Relaxed structures from a DFT study of Si on C's site near the interface of SiO2 on the polar faces of 4H-SiC

They can include metastable forms and reference structures, such as a clean host or a free molecule. Learned potentials proposed many of the starting structures, and made any amorphous part.

A periodic cell (C90H8O63Si121, charge -2), relaxed in r2SCAN:
282
Lattice="11.0972 0 0 -0.4268 11.089 0 -0.8096 0.6209 25.9901" pbc="T T T"
Si 2.951 5.786 0.13
C 3.265 7.695 0.452
C 4.941 1.703 0.701
C 1.957 2.417 0.731
C 9.994 3.073 0.748
C 6.217 6.866 0.684
C 8.304 9.067 0.704
C 2.353 10.591 0.737
C 10.88 0.155 0.773
C 7.972 1.054 0.785
Si 0.678 3.772 0.824
C 7.049 3.927 0.815
C 9.317 6.058 0.807
C 0.222 8.322 0.796
C 5.341 9.851 0.798
C 1.389 5.504 1.128
C 4.016 4.743 1.184
Si 7.933 7.323 1.329
Si 4.923 8.096 1.297
Si 1.951 8.816 1.292
Si 7.061 10.346 1.313
Si 1.493 0.719 1.387
Si 6.615 2.209 1.385
Si 3.633 2.95 1.413
Si 8.78 4.334 1.408
Si 5.774 5.154 1.413
Si 10.023 9.531 1.376
Si 4.061 11.076 1.368
Si 9.666 1.413 1.507
Si -0.078 6.6 1.462
Si 2.741 5.662 2.653
C 7.9 7.325 3.23
C 4.934 8.081 3.202
C 1.927 8.836 3.211
C 7.064 10.312 3.221
C 1.489 0.671 3.273
C 9.609 1.376 3.344
C 6.621 2.149 3.274
C 3.661 2.77 3.299
C 0.595 3.547 3.271
C 8.79 4.349 3.286
C 5.874 5.098 3.298
C -0.264 6.597 3.318
C 10.022 9.529 3.263
C 4.068 10.999 3.257
Si 4.579 6.331 3.837
Si 6.62 8.571 3.827
Si 6.194 0.422 3.873
Si 3.214 1.108 3.906
Si 0.213 1.906 3.909
Si 8.332 2.635 3.902
Si 5.339 3.378 3.894
Si 2.284 3.914 3.906
Si 10.514 4.811 3.875
Si 7.527 5.59 3.894
Si 1.447 7.11 3.864
Si 9.587 7.811 3.889
Si 3.637 9.276 3.851
Si 0.645 10.036 3.862
Si 8.75 10.754 3.901
C 6.612 8.555 5.747
C 6.189 0.408 5.779
C 3.203 1.134 5.811
C 0.216 1.872 5.819
C 8.323 2.627 5.797
C 5.339 3.372 5.796
C 2.361 4.087 5.808
C 10.471 4.846 5.793
C 7.491 5.596 5.791
C 4.488 6.337 5.76
C 1.507 7.075 5.779
C 9.598 7.81 5.788
C 3.631 9.283 5.768
C 0.642 10.017 5.779
C 8.743 10.748 5.795
Si 1.493 0.65 6.417
Si 9.602 1.385 6.396
Si 6.612 2.13 6.395
Si 3.635 2.866 6.415
Si 0.65 3.608 6.395
Si 8.766 4.358 6.39
Si 5.765 5.108 6.375
Si 2.782 5.828 6.365
Si -0.201 6.574 6.375
Si 7.89 7.326 6.38
Si 4.909 8.054 6.378
Si 1.925 8.789 6.393
Si 10.032 9.525 6.401
Si 7.036 10.267 6.4
Si 4.058 11.001 6.407
C 1.493 0.658 8.32
C 9.591 1.381 8.283
C 6.602 2.116 8.289
C 3.634 2.868 8.321
C 0.653 3.615 8.288
C 8.749 4.348 8.282
C 5.749 5.106 8.272
C 2.776 5.835 8.292
C -0.2 6.578 8.268
C 7.879 7.329 8.267
C 4.906 8.059 8.287
C 1.924 8.795 8.298
C 10.029 9.53 8.302
C 7.032 10.271 8.308
C 4.055 11.006 8.315
Si 9.178 6.107 8.844
Si 7.891 0.908 8.931
Si 1.923 2.391 8.936
Si 10.052 3.097 8.869
Si 7.01 3.85 8.856
Si 4.05 4.601 8.922
Si 1.066 5.339 8.911
Si 6.18 6.826 8.904
Si 3.204 7.56 8.917
Si 0.215 8.295 8.911
Si 8.315 9.04 8.918
Si 5.327 9.774 8.938
Si 2.348 10.515 8.931
Si -0.649 11.258 8.924
Si 4.903 1.638 8.956
C 10.055 3.086 10.735
C 6.994 3.841 10.717
C 9.171 6.114 10.702
C 1.918 2.4 10.849
C 4.051 4.602 10.839
C 1.06 5.338 10.831
C 6.176 6.826 10.814
C 3.204 7.569 10.831
C 0.205 8.291 10.814
C 8.308 9.04 10.823
C 2.339 10.519 10.829
C -0.658 11.267 10.826
C 7.888 0.915 10.853
C 4.896 1.638 10.893
C 5.322 9.778 10.853
Si 8.741 4.348 11.123
Si 1.482 0.669 11.427
Si 5.779 5.087 11.408
Si 2.775 5.844 11.442
Si -0.248 6.556 11.41
Si 7.892 7.294 11.41
Si 1.909 8.795 11.434
Si 10.024 9.536 11.417
Si 9.596 1.418 11.47
Si 6.616 2.157 11.473
Si 3.615 2.89 11.501
Si 0.61 3.613 11.455
Si 4.908 8.057 11.479
Si 7.031 10.273 11.46
Si 4.032 10.99 11.5
C 8.742 4.333 12.851
C 1.48 0.67 13.29
C 5.82 5.078 13.3
C 2.792 5.861 13.336
C -0.281 6.529 13.323
C 7.905 7.267 13.316
C 1.884 8.792 13.318
C 10.02 9.552 13.295
C 6.623 2.172 13.421
C 0.568 3.615 13.405
C 4.918 8.054 13.435
C 7.026 10.273 13.353
C 4.021 10.974 13.433
C 9.588 1.447 13.457
C 3.592 2.909 13.465
Si 7.643 5.433 13.826
Si 8.362 2.874 13.909
Si 10.205 4.785 13.867
Si 4.549 6.296 13.931
Si 1.43 7.062 13.898
Si 9.6 7.81 13.88
Si 0.621 10.038 13.908
Si 6.173 0.418 13.986
Si 3.163 1.141 13.985
Si 0.23 1.871 14.006
Si 5.346 3.411 13.985
Si 2.261 4.19 13.979
Si 6.661 8.522 13.985
Si 8.733 10.773 13.953
Si 3.555 9.21 14.07
C 8.732 4.401 15.175
H 1.285 7.13 15.346
O 9.532 7.948 15.518
O 6.066 0.393 15.605
O 2.944 1.024 15.622
O 5.472 3.634 15.625
O 2.022 4.511 15.568
O 4.739 6.172 15.572
O 6.976 8.563 15.625
O 0.665 10.206 15.559
O 8.731 10.519 15.59
O 0.42 1.66 15.675
O 3.311 8.938 15.7
Si 1.515 0.542 16.246
Si 8.472 9.01 16.155
H 8.718 4.442 16.261
Si 5.124 4.924 16.542
Si 2.332 5.141 17.014
H 10.347 1.739 17.086
O 2.375 6.755 17.134
Si 6.178 0.751 17.158
Si 3.017 8.255 17.16
O 7.406 1.779 17.336
O 3.801 4.594 17.418
O 4.839 1.506 17.68
O 6.203 5.308 17.676
O 8.702 8.98 17.73
O 9.962 1.525 17.948
O 4.454 8.207 17.891
O 5.984 10.431 17.935
O 1.173 11.493 17.852
O 1.29 4.429 18.018
O 2.007 9.103 18.107
Si 8.566 2.169 18.392
O 8.673 3.796 18.472
O 8.863 6.503 18.694
Si 5.502 9.098 18.729
Si 8.327 8.012 18.964
Si 1.42 10.335 18.992
Si 4.464 2.243 19.076
O 2.884 2.564 19.139
O 6.717 8.097 19.09
Si 5.81 5.068 19.273
O 5.352 3.53 19.404
Si 1.727 3.655 19.379
Si 8.641 5.083 19.459
O 0.014 10.048 19.728
O 8.127 1.523 19.807
H 4.8 5.996 19.763
O 0.426 2.954 20.031
O 7.175 5.203 20.135
O 4.825 9.594 20.1
O 4.904 1.2 20.211
O 2.466 10.685 20.202
O 8.997 8.6 20.292
O 2.269 4.823 20.362
O 9.766 4.872 20.586
Si 4.014 10.841 20.728
Si 10.011 9.714 20.878
Si -0.504 3.615 21.201
Si 8.627 1.239 21.32
O 9.144 11.004 21.328
O 0.928 6.815 21.523
O 9.566 2.503 21.724
Si 1.657 5.383 21.751
O 7.299 1.109 22.249
O -0.371 9.036 22.156
O 0.546 4.276 22.253
O 4.463 10.899 22.277
O 2.884 5.617 22.734
Si 0.186 7.629 22.723
Si 5.998 0.653 23.15
O 10.083 6.67 23.247
O 5.19 1.87 23.848
O 1.293 7.93 23.873
O 8.531 4.422 24.011
Si 3.465 5.524 24.249
O 5.034 6.091 24.216
O 4.074 8.387 24.176
O 2.351 10.225 24.178
O 9.696 2.075 24.304
O 6.735 8.328 24.287
O 8.691 10.47 24.326
O 6.126 10.767 24.305
O -0.002 11.339 24.327
O 2.637 1.658 24.363
Si 9.576 5.658 24.421
O 3.717 3.95 24.463
Si 2.543 8.696 24.634
Si 3.998 2.421 24.822
Si 5.365 7.573 24.8
Si 7.302 9.778 24.845
Si 10.059 0.613 24.905
Si 1.509 11.394 24.888
Si 8.684 3.136 25.029
O -0.277 4.893 25.093
O 8.7 6.689 25.348
O 7.39 2.11 25.355
H 1.296 2.917 25.641
H 6.229 4.56 25.709
H -0.642 8.86 25.693
H 4.509 10.499 25.696

A periodic cell (C90H8O63Si121, charge -2), relaxed in r2SCAN:
282
Lattice="11.0972 0 0 -0.4268 11.089 0 -0.8096 0.6209 25.9901" pbc="T T T"
C 4.114 4.623 0.361
C 3.191 7.706 0.511
C 4.952 1.651 0.602
C 0.962 5.309 0.568
C 10.86 0.137 0.742
C 7.962 1.067 0.727
C 1.907 2.411 0.738
C 10.017 3.075 0.747
C 6.165 6.882 0.653
C 8.288 9.049 0.686
C 2.329 10.594 0.715
C 7.049 3.912 0.753
Si 2.761 5.874 0.776
C 9.187 6.085 0.786
C 0.194 8.314 0.782
C 5.319 9.839 0.758
Si 3.656 2.916 1.207
Si 6.594 2.204 1.341
Si 5.742 5.142 1.263
Si 7.856 7.341 1.336
Si 4.887 8.107 1.303
Si 1.905 8.852 1.307
Si 7.042 10.346 1.264
Si 4.045 11.065 1.334
Si 1.47 0.693 1.365
Si 0.618 3.6 1.352
Si 8.75 4.336 1.372
Si -0.21 6.601 1.395
Si 9.993 9.524 1.369
Si 9.643 1.389 1.476
Si 2.74 5.837 2.993
C 1.465 0.697 3.244
C 6.596 2.161 3.225
C 3.649 2.835 3.152
C 0.57 3.58 3.238
C 8.757 4.359 3.247
C 5.794 5.104 3.175
C 7.856 7.337 3.218
C 4.92 8.129 3.193
C 1.888 8.887 3.21
C 9.994 9.545 3.249
C 7.046 10.334 3.178
C 4.046 11.028 3.22
C 9.588 1.393 3.311
C -0.293 6.603 3.262
Si 6.175 0.435 3.848
Si 3.195 1.149 3.847
Si 5.313 3.389 3.827
Si 7.471 5.592 3.839
Si 6.603 8.611 3.821
Si 0.182 1.89 3.9
Si 8.297 2.634 3.88
Si 2.292 3.906 3.894
Si 10.453 4.853 3.882
Si 4.647 6.406 3.88
Si 1.345 7.23 3.914
Si 9.543 7.826 3.868
Si 3.61 9.312 3.853
Si 0.609 10.075 3.863
Si 8.719 10.769 3.885
C 6.161 0.408 5.748
C 5.304 3.372 5.744
C 7.444 5.587 5.739
C 6.585 8.563 5.732
C 3.181 1.147 5.758
C 0.187 1.886 5.787
C 8.291 2.626 5.764
C 2.329 4.077 5.78
C 10.442 4.845 5.769
C 4.48 6.342 5.766
C 1.458 7.091 5.786
C 9.57 7.805 5.761
C 3.6 9.285 5.755
C 0.611 10.028 5.768
C 8.715 10.752 5.772
Si 1.475 0.664 6.401
Si 9.57 1.39 6.386
Si 6.581 2.131 6.375
Si 3.612 2.865 6.403
Si 0.625 3.612 6.401
Si 8.726 4.354 6.369
Si 5.739 5.098 6.376
Si 2.752 5.835 6.355
Si -0.237 6.576 6.388
Si 7.855 7.324 6.361
Si 4.887 8.069 6.387
Si 1.898 8.806 6.403
Si 10.001 9.53 6.391
Si 7.009 10.277 6.393
Si 4.031 11.009 6.388
C 7.859 7.333 8.244
C 1.477 0.674 8.297
C 9.572 1.396 8.266
C 6.58 2.128 8.267
C 3.616 2.883 8.302
C 0.633 3.627 8.277
C 8.727 4.358 8.256
C 5.731 5.11 8.259
C 2.756 5.844 8.273
C -0.225 6.586 8.264
C 4.886 8.073 8.282
C 1.905 8.806 8.293
C 10.007 9.54 8.282
C 7.012 10.282 8.291
C 4.034 11.023 8.293
Si 9.154 6.113 8.843
Si 7.872 0.921 8.921
Si 4.884 1.652 8.949
Si 1.907 2.404 8.931
Si 10.031 3.112 8.867
Si 6.994 3.858 8.851
Si 4.032 4.614 8.92
Si 1.049 5.351 8.912
Si 6.162 6.835 8.898
Si 3.186 7.569 8.918
Si 0.193 8.31 8.908
Si 8.294 9.051 8.906
Si 5.308 9.791 8.93
Si 2.33 10.532 8.923
Si -0.666 11.27 8.911
C 10.045 3.108 10.73
C 6.988 3.858 10.707
C 9.157 6.126 10.696
C 7.878 0.933 10.84
C 1.909 2.42 10.84
C 4.036 4.622 10.831
C 1.051 5.354 10.829
C 6.167 6.839 10.799
C 3.191 7.579 10.831
C 0.193 8.308 10.799
C 8.295 9.057 10.804
C 5.31 9.794 10.838
C 2.327 10.537 10.816
C -0.668 11.282 10.806
C 4.883 1.656 10.876
Si 8.73 4.364 11.134
Si 1.47 0.685 11.419
Si 5.77 5.096 11.406
Si -0.263 6.572 11.409
Si 7.883 7.309 11.404
Si 1.894 8.809 11.425
Si 10.012 9.55 11.405
Si 7.021 10.288 11.449
Si 9.591 1.436 11.465
Si 6.602 2.176 11.466
Si 3.606 2.909 11.503
Si 0.599 3.628 11.467
Si 2.763 5.853 11.459
Si 4.9 8.067 11.471
Si 4.02 11.007 11.484
C 8.733 4.339 12.863
C 1.474 0.676 13.281
C 5.81 5.079 13.29
C -0.29 6.537 13.312
C 7.897 7.274 13.304
C 1.873 8.795 13.306
C 10.012 9.564 13.281
C 7.018 10.28 13.345
C 9.582 1.455 13.446
C 6.615 2.177 13.404
C 0.561 3.627 13.422
C 2.777 5.859 13.371
C 4.914 8.054 13.422
C 4.017 10.98 13.411
C 3.577 2.919 13.471
Si 7.629 5.445 13.834
Si 8.352 2.873 13.923
Si 10.196 4.798 13.882
Si 4.547 6.297 13.932
Si 1.413 7.071 13.906
Si 9.593 7.818 13.853
Si 0.613 10.045 13.895
Si 8.726 10.784 13.943
Si 6.166 0.428 13.971
Si 3.16 1.148 13.967
Si 0.223 1.876 13.994
Si 5.341 3.411 13.964
Si 2.244 4.192 14.043
Si 6.658 8.527 13.975
Si 3.552 9.217 14.034
C 8.718 4.407 15.185
H 1.255 7.142 15.355
O 9.537 7.95 15.493
O 0.669 10.209 15.55
O 6.035 0.416 15.592
O 2.959 1.027 15.606
O 5.486 3.613 15.611
O 4.763 6.157 15.573
O 6.981 8.568 15.618
O 8.731 10.524 15.582
O 0.426 1.659 15.668
O 2.013 4.464 15.671
O 3.319 8.944 15.66
Si 8.484 9.01 16.137
Si 1.531 0.546 16.224
H 8.702 4.451 16.271
Si 5.174 4.907 16.528
Si 6.209 0.737 17.144
H 10.385 1.733 17.057
Si 2.396 5.124 17.1
O 2.429 6.742 17.119
Si 3.079 8.233 17.106
O 7.428 1.782 17.31
O 3.877 4.573 17.443
O 6.268 5.267 17.663
O 8.747 8.957 17.71
O 4.874 1.437 17.758
O 4.551 8.152 17.764
O 1.23 11.501 17.83
O 10.005 1.528 17.925
O 6.08 10.399 17.873
O 2.109 9.1 18.077
O 1.48 4.561 18.313
Si 8.596 2.144 18.365
O 8.712 3.764 18.516
Si 5.57 9.051 18.62
O 8.937 6.472 18.696
Si 8.382 7.981 18.937
Si 1.477 10.318 18.936
O 6.771 8.059 19.054
Si 4.544 2.198 19.152
O 2.98 2.584 19.275
Si 5.872 5.022 19.254
O 5.479 3.466 19.426
Si 8.691 5.067 19.479
Si 1.865 3.686 19.635
O 0.05 10 19.617
H 4.827 5.919 19.736
O 8.154 1.433 19.752
O 4.807 9.53 19.945
O 7.219 5.217 20.136
O 0.511 2.978 20.176
O 2.482 10.66 20.184
O 4.948 1.144 20.301
O 9.043 8.574 20.274
O 9.797 4.861 20.633
Si 4.044 10.739 20.67
O 2.415 4.644 20.847
Si 10.091 9.684 20.799
Si 8.659 1.153 21.257
Si -0.525 3.588 21.28
O 9.254 10.981 21.282
O 9.506 2.466 21.7
O 1.024 6.676 21.742
O -0.211 9.031 22.045
O 7.339 0.912 22.174
Si 1.645 5.232 22.157
O 4.55 10.606 22.2
O 0.407 4.197 22.475
Si 0.183 7.638 22.744
Si 5.623 11.497 23.05
O 9.914 6.839 23.154
O 2.565 5.476 23.455
O 5.18 1.523 23.776
O 8.736 4.472 24.033
O 1.17 7.934 23.998
O 4.239 3.702 24.113
O 5.113 6.048 24.207
O 3.963 8.253 24.193
O 6.692 8.288 24.233
O 2.367 10.198 24.21
O 2.61 1.668 24.335
O 9.726 2.061 24.29
O 8.725 10.402 24.311
O 6.185 10.679 24.301
O -0.001 11.311 24.296
Si 9.492 5.891 24.401
Si 3.763 5.161 24.52
Si 4.094 2.231 24.717
Si 2.467 8.656 24.681
Si 5.331 7.556 24.774
Si 7.339 9.693 24.831
Si 1.502 11.386 24.866
Si 9.632 11.667 24.877
Si 8.758 3.152 25.023
O -0.203 5.601 25.171
O 7.406 2.178 25.305
O 8.498 6.789 25.316
H 1.014 3.05 25.634
H 6.283 4.508 25.649
H -0.643 8.895 25.676
H 4.484 10.481 25.656

A periodic cell (C90H8O63Si121, charge -1, net moment 1 μB), relaxed in r2SCAN:
282
Lattice="11.0972 0 0 -0.4268 11.089 0 -0.8096 0.6209 25.9901" pbc="T T T"
C 4.111 4.617 0.367
C 3.188 7.699 0.511
C 4.948 1.648 0.609
C 0.957 5.304 0.57
C 10.857 0.132 0.744
C 7.96 1.06 0.725
C 1.9 2.404 0.739
C 10.013 3.069 0.749
C 6.162 6.878 0.655
C 8.285 9.044 0.687
C 2.327 10.588 0.717
C 7.045 3.906 0.756
Si 2.755 5.867 0.778
C 9.184 6.081 0.788
C 0.19 8.31 0.782
C 5.315 9.835 0.758
Si 3.647 2.91 1.203
Si 6.595 2.196 1.339
Si 5.743 5.141 1.26
Si 7.853 7.337 1.336
Si 4.884 8.103 1.3
Si 1.902 8.845 1.306
Si 7.04 10.34 1.259
Si 4.043 11.059 1.335
Si 1.466 0.686 1.363
Si 0.614 3.596 1.35
Si 8.747 4.332 1.374
Si -0.213 6.597 1.394
Si 9.989 9.52 1.367
Si 9.639 1.384 1.475
Si 2.739 5.841 2.994
C 3.648 2.837 3.149
C 1.463 0.697 3.244
C 6.596 2.16 3.226
C 0.57 3.579 3.239
C 8.757 4.359 3.249
C 5.795 5.104 3.175
C 7.854 7.337 3.219
C 4.918 8.128 3.194
C 1.887 8.886 3.211
C 9.993 9.543 3.249
C 7.045 10.335 3.177
C 4.045 11.026 3.221
C 9.586 1.391 3.311
C -0.295 6.601 3.263
Si 6.174 0.437 3.847
Si 3.196 1.151 3.844
Si 5.313 3.391 3.829
Si 7.472 5.592 3.839
Si 6.602 8.613 3.821
Si 0.18 1.891 3.901
Si 8.297 2.637 3.879
Si 2.292 3.912 3.892
Si 10.452 4.854 3.883
Si 4.647 6.407 3.881
Si 1.342 7.231 3.915
Si 9.541 7.826 3.869
Si 3.609 9.312 3.854
Si 0.608 10.076 3.863
Si 8.719 10.768 3.885
C 6.164 0.417 5.747
C 5.306 3.382 5.744
C 7.446 5.595 5.74
C 6.587 8.572 5.731
C 3.182 1.159 5.756
C 0.189 1.895 5.787
C 8.293 2.634 5.765
C 2.33 4.086 5.779
C 10.444 4.853 5.77
C 4.483 6.352 5.766
C 1.459 7.101 5.787
C 9.572 7.813 5.762
C 3.602 9.296 5.757
C 0.613 10.037 5.768
C 8.717 10.759 5.772
Si 1.476 0.672 6.4
Si 9.571 1.397 6.385
Si 6.582 2.139 6.374
Si 3.614 2.874 6.403
Si 0.625 3.62 6.4
Si 8.728 4.362 6.37
Si 5.741 5.106 6.376
Si 2.755 5.844 6.355
Si -0.237 6.584 6.388
Si 7.857 7.331 6.36
Si 4.888 8.078 6.387
Si 1.899 8.815 6.404
Si 10.003 9.537 6.392
Si 7.011 10.284 6.392
Si 4.033 11.02 6.388
C 7.858 7.337 8.242
C 1.476 0.678 8.295
C 9.573 1.398 8.263
C 6.58 2.131 8.264
C 3.615 2.885 8.301
C 0.634 3.631 8.275
C 8.727 4.361 8.255
C 5.73 5.113 8.258
C 2.756 5.847 8.272
C -0.225 6.588 8.262
C 4.886 8.075 8.28
C 1.904 8.81 8.293
C 10.007 9.543 8.282
C 7.012 10.286 8.29
C 4.034 11.026 8.292
Si 6.992 3.86 8.849
Si 9.154 6.117 8.839
Si 7.872 0.923 8.919
Si 4.884 1.655 8.948
Si 1.907 2.406 8.931
Si 10.032 3.112 8.863
Si 4.031 4.615 8.919
Si 1.049 5.353 8.912
Si 6.162 6.837 8.896
Si 3.185 7.572 8.918
Si 0.193 8.31 8.908
Si 8.293 9.052 8.905
Si 5.308 9.793 8.93
Si 2.33 10.534 8.923
Si -0.667 11.273 8.911
C 10.045 3.103 10.726
C 6.985 3.855 10.703
C 9.156 6.125 10.691
C 7.877 0.93 10.836
C 1.906 2.417 10.839
C 4.035 4.619 10.831
C 1.05 5.352 10.827
C 6.165 6.837 10.797
C 3.19 7.576 10.829
C 0.191 8.305 10.8
C 8.294 9.053 10.804
C 5.308 9.792 10.837
C 2.325 10.535 10.814
C -0.669 11.281 10.806
C 4.881 1.656 10.877
Si 8.729 4.361 11.123
Si 1.469 0.683 11.419
Si 5.769 5.097 11.402
Si -0.262 6.569 11.407
Si 7.88 7.307 11.402
Si 1.893 8.808 11.425
Si 10.01 9.55 11.406
Si 7.019 10.286 11.45
Si 9.587 1.433 11.463
Si 6.603 2.171 11.463
Si 3.602 2.908 11.505
Si 0.6 3.628 11.465
Si 2.762 5.851 11.461
Si 4.899 8.066 11.471
Si 4.02 11.006 11.486
C 8.734 4.342 12.85
C 1.474 0.68 13.28
C 5.811 5.082 13.286
C -0.289 6.538 13.311
C 7.897 7.275 13.301
C 1.874 8.799 13.304
C 10.012 9.564 13.28
C 7.018 10.282 13.342
C 9.581 1.457 13.447
C 6.616 2.179 13.401
C 0.561 3.63 13.421
C 2.779 5.862 13.371
C 4.915 8.057 13.419
C 4.016 10.983 13.41
C 3.579 2.923 13.471
Si 7.631 5.444 13.822
Si 8.352 2.88 13.908
Si 10.194 4.798 13.872
Si 4.549 6.3 13.934
Si 1.416 7.076 13.907
Si 9.593 7.819 13.859
Si 0.614 10.048 13.897
Si 8.726 10.783 13.945
Si 6.165 0.429 13.972
Si 3.161 1.15 13.97
Si 0.223 1.878 14.002
Si 5.343 3.414 13.971
Si 2.245 4.196 14.046
Si 6.658 8.529 13.976
Si 3.552 9.219 14.037
C 8.717 4.412 15.174
H 1.256 7.149 15.355
O 9.536 7.951 15.494
O 0.67 10.214 15.548
O 6.039 0.421 15.59
O 2.96 1.031 15.606
O 5.496 3.62 15.611
O 4.776 6.162 15.57
O 6.983 8.568 15.614
O 8.73 10.525 15.581
O 0.43 1.663 15.669
O 2 4.473 15.668
O 3.32 8.944 15.658
Si 8.483 9.012 16.143
Si 1.533 0.548 16.23
H 8.698 4.454 16.259
Si 5.176 4.911 16.532
Si 6.216 0.734 17.146
H 10.392 1.738 17.076
Si 2.393 5.127 17.102
O 2.43 6.744 17.11
Si 3.08 8.236 17.11
O 7.436 1.78 17.304
O 3.874 4.572 17.433
O 6.269 5.273 17.664
O 8.75 8.957 17.712
O 4.88 1.428 17.763
O 4.551 8.153 17.765
O 1.23 11.502 17.833
O 10.005 1.519 17.937
O 6.091 10.392 17.862
O 2.106 9.101 18.075
O 1.481 4.563 18.316
Si 8.597 2.142 18.369
O 8.716 3.763 18.51
Si 5.576 9.05 18.619
O 8.942 6.47 18.692
Si 8.386 7.976 18.939
Si 1.477 10.318 18.94
O 6.774 8.054 19.051
Si 4.548 2.197 19.154
O 2.986 2.587 19.269
Si 5.878 5.022 19.258
O 5.486 3.465 19.416
Si 8.698 5.064 19.477
Si 1.869 3.685 19.637
O 0.051 10.002 19.621
H 4.83 5.915 19.741
O 8.146 1.435 19.755
O 4.818 9.538 19.942
O 7.226 5.215 20.137
O 0.517 2.973 20.177
O 2.486 10.657 20.184
O 4.947 1.149 20.311
O 9.046 8.568 20.276
O 9.803 4.857 20.629
Si 4.047 10.741 20.67
Si 10.09 9.683 20.8
O 2.418 4.642 20.851
Si 8.658 1.151 21.257
Si -0.522 3.583 21.278
O 9.249 10.977 21.283
O 9.509 2.462 21.702
O 1.027 6.675 21.747
O -0.213 9.031 22.049
O 7.341 0.912 22.182
Si 1.644 5.228 22.158
O 4.55 10.602 22.201
O 0.406 4.194 22.477
Si 0.181 7.636 22.742
Si 5.624 11.491 23.049
O 9.914 6.835 23.158
O 2.562 5.469 23.463
O 5.181 1.51 23.787
O 8.729 4.469 24.039
O 1.165 7.93 24.005
O 4.245 3.695 24.123
O 5.112 6.04 24.215
O 3.96 8.245 24.196
O 6.694 8.279 24.238
O 2.37 10.195 24.215
O 2.609 1.665 24.345
O 9.726 2.057 24.294
O 8.727 10.394 24.315
O 6.184 10.672 24.304
O -0.002 11.306 24.298
Si 9.49 5.887 24.399
Si 3.762 5.154 24.518
Si 4.096 2.224 24.718
Si 2.465 8.65 24.677
Si 5.33 7.551 24.772
Si 7.338 9.686 24.828
Si 1.501 11.381 24.864
Si 9.63 11.661 24.874
Si 8.755 3.147 25.021
O -0.208 5.591 25.177
O 7.405 2.171 25.308
O 8.497 6.782 25.32
H 1.007 3.042 25.634
H 6.278 4.502 25.652
H -0.645 8.89 25.676
H 4.48 10.476 25.656
